Relaxed crystal structures

Na2MoO4 (Fd-3m), relaxed in r2SCAN:
{"group": "Fd-3m", "origin": 2, "cell": {"a": 9.067}, "sites": [["Na", "16d", 0.5, 0.5, 0.5], ["Mo", "8a", 0.125, 0.125, 0.125], ["O", "32e", 0.2379, 0.2379, 0.2379]]}

Y2Mo3O12 (Pbcn), relaxed in r2SCAN:
{"group": "Pbcn", "cell": {"a": 13.981, "b": 10.019, "c": 10.129}, "sites": [["Y", "8d", 0.382, 0.2491, 0.4673], ["Mo", "4c", 0, 0.474, 0.25], ["Mo", "8d", 0.3566, 0.3925, 0.1162], ["O", "8d", 0.1394, 0.0662, 0.0889], ["O", "8d", 0.0606, 0.3727, 0.1349], ["O", "8d", 0.2647, 0.3212, 0.0199], ["O", "8d", 0.4165, 0.0762, 0.3324], ["O", "8d", 0.4671, 0.3213, 0.0714], ["O", "8d", 0.3355, 0.361, 0.285]]}

K2MoO4 (Fd-3m), relaxed in r2SCAN:
{"group": "Fd-3m", "origin": 2, "cell": {"a": 9.921}, "sites": [["K", "16d", 0.5, 0.5, 0.5], ["Mo", "8a", 0.125, 0.125, 0.125], ["O", "32e", 0.2283, 0.2283, 0.2283]]}

Na2MoO4 (Fd-3m), relaxed in r2SCANh:
{"group": "Fd-3m", "origin": 2, "cell": {"a": 9.043}, "sites": [["Na", "16d", 0.5, 0.5, 0.5], ["Mo", "8a", 0.125, 0.125, 0.125], ["O", "32e", 0.2377, 0.2377, 0.2377]]}

BeMoO4 (I-4), relaxed in r2SCANh:
{"group": "I-4", "cell": {"a": 5.425, "c": 7.754}, "sites": [["Mo", "2a", 0, 0, 0], ["Be", "2c", 0, 0.5, 0.25], ["O", "8g", 0.0412, 0.2605, 0.13]]}

MgMoO4 (C2/m), relaxed in r2SCANh:
{"group": "C2/m", "cell": {"a": 10.266, "b": 9.253, "c": 7.022, "beta": 107.11}, "sites": [["Mg", "4h", 0, 0.1793, 0.5], ["Mg", "4i", 0.799, 0, 0.142], ["Mo", "4g", 0, 0.2498, 0], ["Mo", "4i", 0.2698, 0, 0.405], ["O", "4i", 0.141, 0, 0.5391], ["O", "4i", 0.1997, 0, 0.1458], ["O", "8j", 0.1416, 0.3555, 0.1079], ["O", "8j", 0.4584, 0.3471, 0.1959], ["O", "8j", 0.3656, 0.1555, 0.4715]]}

Al2Mo3O12 (Pbcn), relaxed in r2SCAN:
{"group": "Pbcn", "cell": {"a": 12.54, "b": 9.047, "c": 9.13}, "sites": [["Al", "8d", 0.3805, 0.2497, 0.4644], ["Mo", "4c", 0, 0.4758, 0.25], ["Mo", "8d", 0.3548, 0.3981, 0.1201], ["O", "8d", 0.14, 0.0907, 0.0931], ["O", "8d", 0.0627, 0.3652, 0.1174], ["O", "8d", 0.2561, 0.3199, 0.0071], ["O", "8d", 0.4035, 0.0898, 0.3332], ["O", "8d", 0.4792, 0.3204, 0.0762], ["O", "8d", 0.3278, 0.3636, 0.3065]]}
